Relaxed structures from a DFT study of these cases:
- (cyclopentadienyl)trimethoxohafnium adsorbed on a full inhibitor layer of acetic acid (bound by AcOH + NH2* → C2H3O2* + NH3; 4.3 per nm²) on amorphous Si3N4 with 4.3 NH2 and 4.3 NH per nm²
- the reaction N-H* + HfCp(OMe)3 → N-Hf(C5H5)(OMe)2* + MeOH (HfCp(OMe)3 = (cyclopentadienyl)trimethoxohafnium) at a full inhibitor layer of acetic acid (bound by AcOH + NH2* → C2H3O2* + NH3; 4.3 per nm²) on amorphous Si3N4 with 4.3 NH2 and 4.3 NH per nm²
- the reaction [C2H3O2]* + HfCp(OMe)3 → OMe* + [C2H3O2]Hf(C5H5)(OMe)2 (HfCp(OMe)3 = (cyclopentadienyl)trimethoxohafnium) at a full inhibitor layer of acetic acid (bound by AcOH + NH2* → C2H3O2* + NH3; 4.3 per nm²) on amorphous Si3N4 with 4.3 NH2 and 4.3 NH per nm²
- (cyclopentadienyl)trimethoxohafnium adsorbed on a full inhibitor layer of acetic acid (bound by AcOH + NH2* → C2H3O2* + NH3; 4.3 per nm²), less one molecule per cell, on amorphous Si3N4 with 4.3 NH2 and 4.3 NH per nm²
- the reaction N-H* + HfCp(OMe)3 → N-Hf(C5H5)(OMe)2* + MeOH (HfCp(OMe)3 = (cyclopentadienyl)trimethoxohafnium) at a full inhibitor layer of acetic acid (bound by AcOH + NH2* → C2H3O2* + NH3; 4.3 per nm²), less one molecule per cell, on amorphous Si3N4 with 4.3 NH2 and 4.3 NH per nm²
- the reaction [C2H3O2]* + HfCp(OMe)3 → OMe* + [C2H3O2]Hf(C5H5)(OMe)2 (HfCp(OMe)3 = (cyclopentadienyl)trimethoxohafnium) at a full inhibitor layer of acetic acid (bound by AcOH + NH2* → C2H3O2* + NH3; 4.3 per nm²), less one molecule per cell, on amorphous Si3N4 with 4.3 NH2 and 4.3 NH per nm²

They can include metastable forms and reference structures, such as a clean host or a free molecule. Learned potentials proposed many of the starting structures, and made any amorphous part.

A slab (C16H46HfN42O11Si31), relaxed in r2SCAN+rVV10 with the first 39 atoms held:
147
Lattice="10.7284 0 0 0.5929 10.8538 0 0 0 27.5" pbc="T T F"
H 2.188 4.547 6
H 5.754 2.33 6.18
H 10.494 4.261 6.169
H 3.997 7.335 6.398
H 6.981 8.052 6.417
H 3.483 2.948 6.589
H 6.258 10.457 6.727
H 5.228 4.859 6.786
Si 1.007 4.577 6.898
H 1.956 8.568 7.009
H 10.335 1.802 7.178
N 3.734 6.919 7.282
Si 5.192 1.868 7.478
N 3.711 2.662 7.536
N 8.811 6.255 7.483
H 2.967 10.382 7.474
N 5.474 0.144 7.553
H 8.732 0.884 7.605
H 11.187 8.916 7.608
N 0.959 6.191 7.706
Si 7.428 7.49 7.714
N 8.138 0.096 7.828
Si 4.791 5.75 7.882
Si 2.231 7.385 7.867
N 10.335 8.554 8.019
N 1.193 3.546 8.275
Si 10.277 6.88 8.401
N 3.258 10.443 8.433
Si 10.619 2.415 8.501
N 6.178 6.616 8.522
Si 6.697 0.455 8.707
N 6.376 2.136 8.839
Si 2.889 3.427 8.774
Si 9.291 9.658 8.783
Si 8.696 4.95 8.914
N 7.897 8.588 8.904
N 9.094 3.269 8.985
N 3.942 4.813 9.137
N 2.371 7.853 9.543
Si 2.261 0.797 9.613
N 0.539 1.136 9.557
Si 3.482 9.26 9.635
Si 7.496 3.032 9.833
N 9.8 5.961 9.788
N 7.27 4.74 9.884
N 3.078 2.268 9.999
N 4.978 8.639 10.026
Si 6.637 8.918 10.036
Si 6.421 6.198 10.212
N 7.103 10.531 10.346
N 9.64 10.511 10.317
Si 3.93 5.096 10.829
N 3.418 10.564 10.807
Si 10.525 0.253 10.889
Si 1.958 7.081 11.112
N 7.049 7.584 11.075
N 5.011 6.292 11.239
N 2.304 5.349 11.29
N 7.772 2.457 11.451
Si 10.029 5.75 11.453
Si 8.424 10.323 11.518
Si 3.666 2.459 11.615
N 4.657 3.801 11.636
Si 4.699 7.943 11.64
N 0.966 9.662 11.586
N 10.524 4.109 11.809
N 11.102 7.058 11.755
N 4.745 1.267 12.196
N 3.032 8 12.153
N 10.487 1.354 12.257
Si 9.421 2.772 12.302
Si 1.439 4.239 12.323
Si 4.379 10.711 12.252
Si 10.63 8.574 12.44
N 8.944 8.846 12.383
Si 6.452 1.732 12.486
N 8.71 5.999 12.51
Si 7.926 7.478 12.504
N 2.222 2.706 12.57
H 4.914 4.109 12.571
N 5.273 9.288 12.601
Si 2.129 9.373 12.842
N 7.391 0.382 12.893
Si 1.274 1.389 13.184
H 8.611 5.334 13.276
N 2.938 10.845 13.308
H 5.616 9.172 13.545
O 6.286 2.789 13.788
O 6.914 7.525 13.846
H 7.884 10.729 13.763
N 9.032 3.264 13.896
O 1.291 4.896 13.889
N 0.845 8.859 13.864
O 3.487 5.102 14.288
H 9.835 3.603 14.412
H 8.534 2.616 14.49
O 0.729 1.76 14.71
C 2.335 5.199 14.669
H 0.857 8.464 14.795
C 5.978 2.313 15.015
C 7.015 6.921 15.052
H 9.683 0.254 15.196
O 5.731 1.146 15.218
H 3.231 2.621 15.157
H 8.886 8.825 15.217
H 4.939 6.565 15.304
O 8.007 6.346 15.424
H 3.114 0.964 15.685
H 5.207 4.114 15.806
C 5.749 7.077 15.834
H 2.883 9.574 15.768
C 2.799 1.979 15.929
C 1.312 2.084 15.884
H 5.484 8.135 15.895
C 9.551 10.821 15.943
C 5.995 3.394 16.046
H 6.943 3.936 15.998
C 1.924 5.638 16.037
H 1.373 6.58 15.982
C 8.808 9.612 15.952
H 1.248 4.902 16.476
H 2.799 5.769 16.669
C 2.603 9.167 16.749
O 0.617 2.442 16.803
H 5.867 6.661 16.832
O 1.23 8.895 16.799
H 3.168 2.266 16.91
H 3.177 8.248 16.916
H 5.839 2.971 17.034
C 8.613 0.699 17.101
C 7.995 9.608 17.112
H 9.05 1.642 17.394
H 7.34 8.81 17.429
H 2.897 9.894 17.517
C 8.245 10.802 17.824
Hf 10.396 9.447 17.858
H 8.525 6.406 17.993
O 9.859 7.807 18.708
H 7.207 0.228 18.768
C 9.002 6.726 18.927
O 11.192 10.515 19.237
H 0.411 1.648 19.254
H 9.564 5.878 19.331
H 8.222 6.991 19.651
C 0.054 0.864 19.929
H 9.842 1.196 20.384
H 0.787 0.723 20.729

A slab (C8H32N42O8Si31), relaxed in r2SCAN+rVV10 with the first 39 atoms held:
121
Lattice="10.7284 0 0 0.5929 10.8538 0 0 0 25" pbc="T T F"
H 2.188 4.547 6
H 5.754 2.33 6.18
H 10.494 4.261 6.169
H 3.997 7.335 6.398
H 6.981 8.052 6.418
H 3.483 2.948 6.589
H 6.258 10.457 6.727
H 5.228 4.859 6.786
Si 1.007 4.577 6.898
H 1.956 8.568 7.009
H 10.335 1.802 7.179
N 3.734 6.919 7.282
Si 5.192 1.868 7.478
N 3.711 2.662 7.536
N 8.811 6.255 7.483
H 2.967 10.382 7.474
N 5.474 0.144 7.553
H 8.732 0.884 7.606
H 11.187 8.916 7.608
N 0.959 6.191 7.706
Si 7.428 7.49 7.714
N 8.138 0.096 7.828
Si 4.791 5.75 7.882
Si 2.231 7.385 7.867
N 10.335 8.554 8.019
N 1.193 3.546 8.275
Si 10.277 6.88 8.401
N 3.258 10.443 8.433
Si 10.619 2.415 8.501
N 6.178 6.616 8.522
Si 6.697 0.455 8.707
N 6.376 2.136 8.839
Si 2.889 3.427 8.774
Si 9.291 9.658 8.783
Si 8.696 4.95 8.914
N 7.897 8.588 8.904
N 9.094 3.269 8.985
N 3.942 4.813 9.137
N 2.371 7.853 9.543
Si 2.261 0.797 9.613
N 0.541 1.137 9.558
Si 3.48 9.262 9.637
Si 7.496 3.032 9.83
N 9.802 5.959 9.784
N 7.27 4.739 9.882
N 3.082 2.266 9.998
N 4.977 8.645 10.03
Si 6.638 8.919 10.037
Si 6.42 6.197 10.214
N 7.104 10.532 10.346
N 9.645 10.518 10.312
Si 3.928 5.092 10.828
N 3.414 10.565 10.81
Si 10.525 0.259 10.894
Si 1.957 7.076 11.11
N 7.036 7.588 11.084
N 5.007 6.29 11.234
N 2.302 5.345 11.286
N 7.771 2.455 11.447
Si 10.029 5.748 11.449
Si 8.43 10.329 11.512
Si 3.662 2.454 11.617
N 4.652 3.797 11.636
Si 4.698 7.939 11.638
N 0.959 9.675 11.614
N 10.522 4.108 11.808
N 11.1 7.058 11.751
N 4.74 1.261 12.206
N 3.03 7.996 12.15
N 10.482 1.358 12.256
Si 9.42 2.773 12.3
Si 1.439 4.232 12.32
Si 4.369 10.704 12.259
Si 10.629 8.571 12.444
N 8.949 8.854 12.364
Si 6.449 1.733 12.481
N 8.698 5.995 12.486
Si 7.934 7.489 12.501
N 2.219 2.699 12.568
H 4.915 4.107 12.569
N 5.269 9.279 12.613
N 7.396 0.389 12.893
Si 2.128 9.36 12.854
Si 1.265 1.386 13.193
H 8.585 5.311 13.232
N 2.931 10.836 13.317
H 5.527 9.135 13.58
H 7.86 10.714 13.744
O 6.273 2.819 13.758
N 9.023 3.269 13.897
O 1.294 4.918 13.868
O 6.968 7.519 13.884
N 0.851 8.816 13.88
O 3.481 5.183 14.308
H 9.843 3.568 14.416
H 8.551 2.587 14.475
C 2.318 5.323 14.631
O 0.723 1.791 14.704
H 0.894 8.186 14.665
C 6.035 2.405 15.018
H 3.306 2.498 15.085
C 7.518 7.391 15.115
O 5.892 1.237 15.306
O 8.709 7.307 15.287
H 5.223 4.253 15.668
H 2.991 0.945 15.82
C 1.329 2.287 15.809
C 2.794 2.013 15.92
H 6.957 4.081 15.919
C 1.868 5.918 15.929
H 0.854 6.307 15.864
H 5.613 6.807 15.885
C 6.002 3.551 15.976
H 2.575 6.682 16.248
C 6.477 7.398 16.19
H 6.139 8.427 16.338
O 0.677 2.907 16.609
H 1.855 5.121 16.677
H 3.179 2.39 16.863
H 5.827 3.194 16.986
H 6.899 7.031 17.121

A slab (C8H32N42O8Si31), relaxed in r2SCAN+rVV10 with the first 39 atoms held:
121
Lattice="10.7284 0 0 0.5929 10.8538 0 0 0 25" pbc="T T F"
H 2.188 4.547 6
H 5.754 2.33 6.18
H 10.494 4.261 6.169
H 3.997 7.335 6.398
H 6.981 8.052 6.418
H 3.483 2.948 6.589
H 6.258 10.457 6.727
H 5.228 4.859 6.786
Si 1.007 4.577 6.898
H 1.956 8.568 7.009
H 10.335 1.802 7.179
N 3.734 6.919 7.282
Si 5.192 1.868 7.478
N 3.711 2.662 7.536
N 8.811 6.255 7.483
H 2.967 10.382 7.474
N 5.474 0.144 7.553
H 8.732 0.884 7.606
H 11.187 8.916 7.608
N 0.959 6.191 7.706
Si 7.428 7.49 7.714
N 8.138 0.096 7.828
Si 4.791 5.75 7.882
Si 2.231 7.385 7.867
N 10.335 8.554 8.019
N 1.193 3.546 8.275
Si 10.277 6.88 8.401
N 3.258 10.443 8.433
Si 10.619 2.415 8.501
N 6.178 6.616 8.522
Si 6.697 0.455 8.707
N 6.376 2.136 8.839
Si 2.889 3.427 8.774
Si 9.291 9.658 8.783
Si 8.696 4.95 8.914
N 7.897 8.588 8.904
N 9.094 3.269 8.985
N 3.942 4.813 9.137
N 2.371 7.853 9.543
Si 2.258 0.795 9.617
N 0.538 1.139 9.565
Si 3.48 9.262 9.638
Si 7.489 3.034 9.838
N 9.8 5.958 9.78
N 7.273 4.744 9.889
N 3.08 2.265 9.996
N 4.978 8.64 10.021
Si 6.635 8.924 10.034
Si 6.422 6.202 10.212
N 7.112 10.533 10.346
N 9.652 10.507 10.313
Si 3.938 5.088 10.829
N 3.408 10.562 10.814
Si 10.521 0.268 10.908
Si 1.97 7.071 11.103
N 7.036 7.595 11.087
N 5.014 6.288 11.241
N 2.311 5.341 11.281
Si 10.041 5.746 11.439
N 7.747 2.465 11.463
Si 8.439 10.306 11.512
Si 3.662 2.45 11.614
N 4.659 3.792 11.639
Si 4.708 7.944 11.635
N 0.952 9.691 11.647
N 11.111 7.053 11.727
N 10.53 4.105 11.788
N 3.038 7.998 12.14
N 4.736 1.254 12.188
N 10.471 1.379 12.263
Si 9.406 2.786 12.298
Si 1.441 4.224 12.301
Si 4.355 10.707 12.273
Si 10.646 8.552 12.443
N 8.965 8.836 12.372
Si 6.441 1.696 12.489
N 8.731 6.013 12.5
Si 7.94 7.486 12.501
N 2.22 2.698 12.566
H 4.908 4.1 12.576
N 5.254 9.285 12.612
N 7.381 0.347 12.878
Si 2.132 9.353 12.866
Si 1.256 1.398 13.209
H 8.564 5.33 13.231
N 2.912 10.842 13.328
H 5.682 9.198 13.521
O 6.253 2.696 13.847
H 8.025 10.762 13.784
N 9.013 3.284 13.874
O 1.286 4.91 13.859
O 6.992 7.571 13.886
N 0.885 8.723 13.877
O 3.482 5.179 14.241
H 8.102 3.233 14.293
H 9.649 3.892 14.364
C 2.329 5.225 14.623
H 0.992 8.018 14.59
O 0.871 1.918 14.75
C 5.756 2.172 15
C 6.869 6.767 14.963
O 5.538 0.992 15.136
O 7.589 5.822 15.182
O 9.966 0.448 15.263
H 4.804 7.082 15.255
C 10.624 1.411 15.545
H 4.819 3.95 15.658
C 5.728 7.201 15.827
C 5.541 3.223 16.038
C 1.931 5.607 16.018
H 0.943 6.065 16.044
H 5.832 8.257 16.084
H 6.468 3.775 16.206
H 2.678 6.26 16.462
H 10.31 3.242 16.596
H 1.883 4.688 16.609
H 5.683 6.592 16.725
C 10.508 2.193 16.821
H 5.187 2.767 16.957
H 9.709 1.786 17.433
H 0.726 2.148 17.363

A slab (C16H46HfN42O11Si31), relaxed in r2SCAN+rVV10 with the first 39 atoms held:
147
Lattice="10.7284 0 0 0.5929 10.8538 0 0 0 27.5" pbc="T T F"
H 2.188 4.547 6
H 5.754 2.33 6.18
H 10.494 4.261 6.169
H 3.997 7.335 6.398
H 6.981 8.052 6.417
H 3.483 2.948 6.589
H 6.258 10.457 6.727
H 5.228 4.859 6.786
Si 1.007 4.577 6.898
H 1.956 8.568 7.009
H 10.335 1.802 7.178
N 3.734 6.919 7.282
Si 5.192 1.868 7.478
N 3.711 2.662 7.536
N 8.811 6.255 7.483
H 2.967 10.382 7.474
N 5.474 0.144 7.553
H 8.732 0.884 7.605
H 11.187 8.916 7.608
N 0.959 6.191 7.706
Si 7.428 7.49 7.714
N 8.138 0.096 7.828
Si 4.791 5.75 7.882
Si 2.231 7.385 7.867
N 10.335 8.554 8.019
N 1.193 3.546 8.275
Si 10.277 6.88 8.401
N 3.258 10.443 8.433
Si 10.619 2.415 8.501
N 6.178 6.616 8.522
Si 6.697 0.455 8.707
N 6.376 2.136 8.839
Si 2.889 3.427 8.774
Si 9.291 9.658 8.783
Si 8.696 4.95 8.914
N 7.897 8.588 8.904
N 9.094 3.269 8.985
N 3.942 4.813 9.137
N 2.371 7.853 9.543
Si 2.264 0.793 9.612
N 0.546 1.149 9.566
Si 3.474 9.261 9.639
Si 7.486 3.035 9.844
N 9.805 5.957 9.794
N 7.273 4.746 9.891
N 3.096 2.255 9.974
N 4.969 8.635 10.019
Si 6.623 8.924 10.025
Si 6.415 6.205 10.218
N 7.108 10.531 10.337
N 9.645 10.54 10.295
Si 3.938 5.087 10.827
N 3.41 10.563 10.812
Si 10.527 0.258 10.886
Si 1.97 7.077 11.111
N 7.012 7.608 11.099
N 5.006 6.29 11.242
N 2.309 5.342 11.269
N 7.747 2.467 11.48
Si 10.044 5.751 11.464
Si 8.439 10.302 11.487
Si 3.693 2.442 11.575
N 4.684 3.785 11.608
Si 4.703 7.944 11.648
N 0.963 9.669 11.58
N 0.395 7.045 11.772
N 10.534 4.116 11.866
N 4.749 1.239 12.146
N 3.025 8.011 12.155
N 10.48 1.359 12.269
Si 9.401 2.763 12.32
Si 1.47 4.234 12.317
N 8.985 8.835 12.305
Si 4.357 10.703 12.27
Si 6.436 1.673 12.491
N 2.242 2.687 12.513
H 4.931 4.096 12.546
N 8.708 6.015 12.499
Si 7.948 7.508 12.494
Si 10.654 8.567 12.452
N 5.218 9.276 12.645
N 7.343 0.298 12.869
Si 2.094 9.379 12.865
Si 1.293 1.399 13.143
H 8.529 5.36 13.248
N 2.91 10.852 13.315
H 5.888 9.274 13.396
H 8.108 10.723 13.767
O 6.238 2.641 13.867
N 8.959 3.088 13.94
O 1.513 4.8 13.921
O 7.109 7.733 13.926
N 0.839 8.798 13.915
O 3.742 5.037 14.089
H 8.02 3.384 14.162
H 9.641 3.603 14.475
C 2.669 4.815 14.608
O 0.879 1.98 14.682
H 1.829 7.527 14.659
O 6.982 5.7 14.864
O 5.068 1.105 15.039
C 5.628 2.176 14.985
C 6.951 6.904 14.972
H 4.142 7.213 15.109
H 10.421 5.17 15.195
H 3.566 8.877 15.421
H 8.183 0.992 15.602
O 9.913 7.102 15.586
O 2.134 7.351 15.589
C 0.453 1.305 15.725
C 3.474 7.825 15.72
O 9.246 9.844 15.671
O 0.472 0.086 15.778
H 5.514 4.128 15.828
C 9.925 5.766 15.968
Hf 10.859 8.777 15.981
C 5.778 3.117 16.134
H 2.673 3.374 16.13
C 2.539 4.457 16.056
H 8.905 5.388 16.111
H 6.105 8.511 16.108
H 7.462 10.76 16.105
C 7.948 0.081 16.174
C 6.758 7.65 16.251
H 6.835 3.147 16.417
H 10.506 3.186 16.497
H 1.566 4.721 16.453
H 7.741 8.037 16.535
H 3.331 4.942 16.621
H 3.752 7.732 16.77
C 10.737 2.187 16.853
H 10.476 5.612 16.906
H 5.182 2.771 16.974
H 6.374 6.988 17.024
H 8.188 0.274 17.23
H 9.874 1.755 17.35
H 0.826 2.261 17.576
H 1.605 6.814 18.014
H 2.475 9.367 17.979
C 1.457 9.036 18.115
C 1 7.695 18.163
H 10.504 0.093 18.413
C 10.343 7.719 18.405
C 11.071 9.873 18.361
H 9.69 6.862 18.457
C 9.937 9.061 18.524
H 8.925 9.4 18.687

A slab (C15H42HfN42O10Si31), relaxed in r2SCAN+rVV10 with the first 39 atoms held:
141
Lattice="10.7284 0 0 0.5929 10.8538 0 0 0 27.5" pbc="T T F"
H 2.188 4.547 6
H 5.754 2.33 6.18
H 10.494 4.261 6.169
H 3.997 7.335 6.398
H 6.981 8.052 6.417
H 3.483 2.948 6.589
H 6.258 10.457 6.727
H 5.228 4.859 6.786
Si 1.007 4.577 6.898
H 1.956 8.568 7.009
H 10.335 1.802 7.178
N 3.734 6.919 7.282
Si 5.192 1.868 7.478
N 3.711 2.662 7.536
N 8.811 6.255 7.483
H 2.967 10.382 7.474
N 5.474 0.144 7.553
H 8.732 0.884 7.605
H 11.187 8.916 7.608
N 0.959 6.191 7.706
Si 7.428 7.49 7.714
N 8.138 0.096 7.828
Si 4.791 5.75 7.882
Si 2.231 7.385 7.867
N 10.335 8.554 8.019
N 1.193 3.546 8.275
Si 10.277 6.88 8.401
N 3.258 10.443 8.433
Si 10.619 2.415 8.501
N 6.178 6.616 8.522
Si 6.697 0.455 8.707
N 6.376 2.136 8.839
Si 2.889 3.427 8.774
Si 9.291 9.658 8.783
Si 8.696 4.95 8.914
N 7.897 8.588 8.904
N 9.094 3.269 8.985
N 3.942 4.813 9.137
N 2.371 7.853 9.543
Si 2.261 0.796 9.613
N 0.542 1.145 9.569
Si 3.472 9.263 9.642
Si 7.489 3.033 9.84
N 9.804 5.955 9.785
N 7.274 4.743 9.893
N 3.092 2.26 9.982
N 4.97 8.644 10.028
Si 6.629 8.923 10.031
Si 6.419 6.203 10.214
N 7.111 10.531 10.342
N 9.65 10.521 10.308
Si 3.937 5.09 10.828
N 3.402 10.567 10.817
Si 10.529 0.254 10.899
Si 1.965 7.072 11.106
N 7.033 7.597 11.08
N 5.009 6.292 11.24
N 2.305 5.339 11.262
N 7.749 2.456 11.471
Si 10.04 5.746 11.45
Si 8.44 10.308 11.503
Si 3.681 2.446 11.591
N 4.669 3.792 11.63
Si 4.692 7.943 11.643
N 0.959 9.673 11.616
N 11.111 7.051 11.742
N 10.526 4.103 11.814
N 3.024 8.001 12.148
N 4.738 1.243 12.169
N 10.475 1.362 12.273
Si 9.407 2.773 12.309
Si 1.451 4.228 12.298
Si 4.35 10.7 12.273
N 8.969 8.84 12.356
Si 6.437 1.681 12.489
N 2.233 2.689 12.531
N 8.726 6.02 12.501
Si 7.938 7.496 12.491
Si 10.648 8.553 12.455
H 4.915 4.104 12.568
N 5.247 9.28 12.62
N 7.39 0.342 12.886
Si 2.101 9.343 12.886
Si 1.279 1.398 13.164
H 8.459 5.328 13.19
N 2.902 10.835 13.336
H 5.69 9.198 13.523
H 7.902 10.667 13.743
O 6.237 2.656 13.863
N 9.015 3.194 13.924
O 1.383 4.842 13.873
O 7.042 7.639 13.903
N 0.858 8.719 13.916
H 8.055 3.319 14.209
O 3.591 5.179 14.154
H 9.607 3.915 14.316
C 2.483 5.005 14.618
O 0.892 1.995 14.707
O 7.02 5.558 14.764
C 6.766 6.734 14.863
O 5.343 0.961 15.047
C 5.668 2.125 14.974
O 10.379 0.282 15.386
C 10.776 1.424 15.543
H 5.005 4.01 15.681
H 5.342 8.062 15.742
O 10.304 6.929 15.875
Hf 10.965 8.787 15.887
H 8.008 0.479 16.117
C 5.519 3.128 16.067
C 2.195 4.88 16.077
C 6.14 7.387 16.052
H 3.149 7.628 16.104
H 3.023 10.307 16.106
H 2.1 3.813 16.29
H 1.248 5.367 16.3
H 8.999 5.399 16.285
O 9.126 9.344 16.318
H 10.215 3.294 16.405
H 6.509 3.47 16.378
H 6.908 7.997 16.535
C 10.428 2.276 16.722
H 3.01 5.29 16.67
H 5.763 6.639 16.744
H 7.315 10.255 16.669
C 8.391 10.453 16.739
C 9.536 6.212 16.789
C 2.545 8.233 16.764
C 2.473 9.647 16.763
H 4.99 2.683 16.905
H 9.584 1.852 17.257
H 8.789 6.85 17.281
H 0.566 2.32 17.388
H 10.158 5.768 17.584
C 1.643 7.751 17.741
C 1.522 10.027 17.739
H 8.621 10.71 17.783
H 0.63 0.178 17.986
H 1.449 6.719 17.978
C 1.004 8.858 18.337
H 10.972 8.818 19.102

A slab (C8H32N42O8Si31), relaxed in r2SCAN+rVV10 with the first 39 atoms held:
121
Lattice="10.7284 0 0 0.5929 10.8538 0 0 0 25" pbc="T T F"
H 2.188 4.547 6
H 5.754 2.33 6.18
H 10.494 4.261 6.169
H 3.997 7.335 6.398
H 6.981 8.052 6.418
H 3.483 2.948 6.589
H 6.258 10.457 6.727
H 5.228 4.859 6.786
Si 1.007 4.577 6.898
H 1.956 8.568 7.009
H 10.335 1.802 7.179
N 3.734 6.919 7.282
Si 5.192 1.868 7.478
N 3.711 2.662 7.536
N 8.811 6.255 7.483
H 2.967 10.382 7.474
N 5.474 0.144 7.553
H 8.732 0.884 7.606
H 11.187 8.916 7.608
N 0.959 6.191 7.706
Si 7.428 7.49 7.714
N 8.138 0.096 7.828
Si 4.791 5.75 7.882
Si 2.231 7.385 7.867
N 10.335 8.554 8.019
N 1.193 3.546 8.275
Si 10.277 6.88 8.401
N 3.258 10.443 8.433
Si 10.619 2.415 8.501
N 6.178 6.616 8.522
Si 6.697 0.455 8.707
N 6.376 2.136 8.839
Si 2.889 3.427 8.774
Si 9.291 9.658 8.783
Si 8.696 4.95 8.914
N 7.897 8.588 8.904
N 9.094 3.269 8.985
N 3.942 4.813 9.137
N 2.371 7.853 9.543
Si 2.258 0.795 9.613
N 0.538 1.138 9.557
Si 3.477 9.262 9.64
Si 7.494 3.033 9.835
N 9.798 5.965 9.785
N 7.274 4.746 9.894
N 3.077 2.265 9.997
N 4.976 8.638 10.002
Si 6.627 8.93 10.017
Si 6.409 6.201 10.215
N 7.104 10.534 10.344
N 9.646 10.515 10.309
Si 3.93 5.085 10.828
N 3.401 10.565 10.814
Si 10.524 0.262 10.892
Si 1.984 7.084 11.112
N 6.979 7.62 11.117
N 5.002 6.284 11.231
N 2.308 5.348 11.289
N 7.767 2.444 11.446
Si 10.046 5.754 11.446
Si 8.434 10.322 11.508
Si 3.659 2.447 11.617
N 4.655 3.786 11.628
Si 4.754 7.948 11.643
N 0.954 9.68 11.62
N 0.393 7.057 11.744
N 10.527 4.111 11.802
N 3.061 8.023 12.137
N 4.729 1.25 12.211
N 10.469 1.363 12.251
Si 9.413 2.779 12.291
Si 1.442 4.236 12.319
N 8.955 8.834 12.344
Si 4.336 10.706 12.282
Si 10.637 8.563 12.432
Si 6.438 1.717 12.486
N 8.733 6.017 12.505
Si 7.929 7.485 12.513
N 2.215 2.701 12.569
H 4.933 4.095 12.556
N 5.206 9.281 12.688
N 7.349 0.343 12.891
Si 2.128 9.36 12.855
H 6.13 9.498 13.034
Si 1.247 1.395 13.193
H 8.528 5.276 13.175
N 2.9 10.849 13.322
O 6.29 2.828 13.738
H 7.904 10.693 13.774
N 9.011 3.299 13.878
O 1.304 4.919 13.874
O 6.966 7.372 13.872
N 0.856 8.79 13.876
O 3.503 5.189 14.236
H 8.471 2.664 14.447
H 9.832 3.553 14.417
C 2.353 5.304 14.613
H 0.945 8.129 14.632
O 0.685 1.806 14.693
C 5.961 2.453 14.998
C 6.794 8.167 14.951
O 7.384 9.208 15.101
H 3.258 2.519 15.154
O 5.722 1.308 15.289
H 4.93 7.229 15.346
H 5.224 4.351 15.588
H 2.926 0.949 15.832
C 1.265 2.297 15.814
C 5.963 3.621 15.93
H 6.94 4.109 15.886
H 0.997 6.355 15.907
C 5.796 7.592 15.902
C 2.722 2.012 15.962
C 1.955 5.838 15.953
H 2.736 6.48 16.353
H 6.238 6.728 16.404
O 0.594 2.923 16.594
H 1.808 4.987 16.624
H 5.516 8.339 16.64
H 3.085 2.362 16.924
H 5.746 3.294 16.943
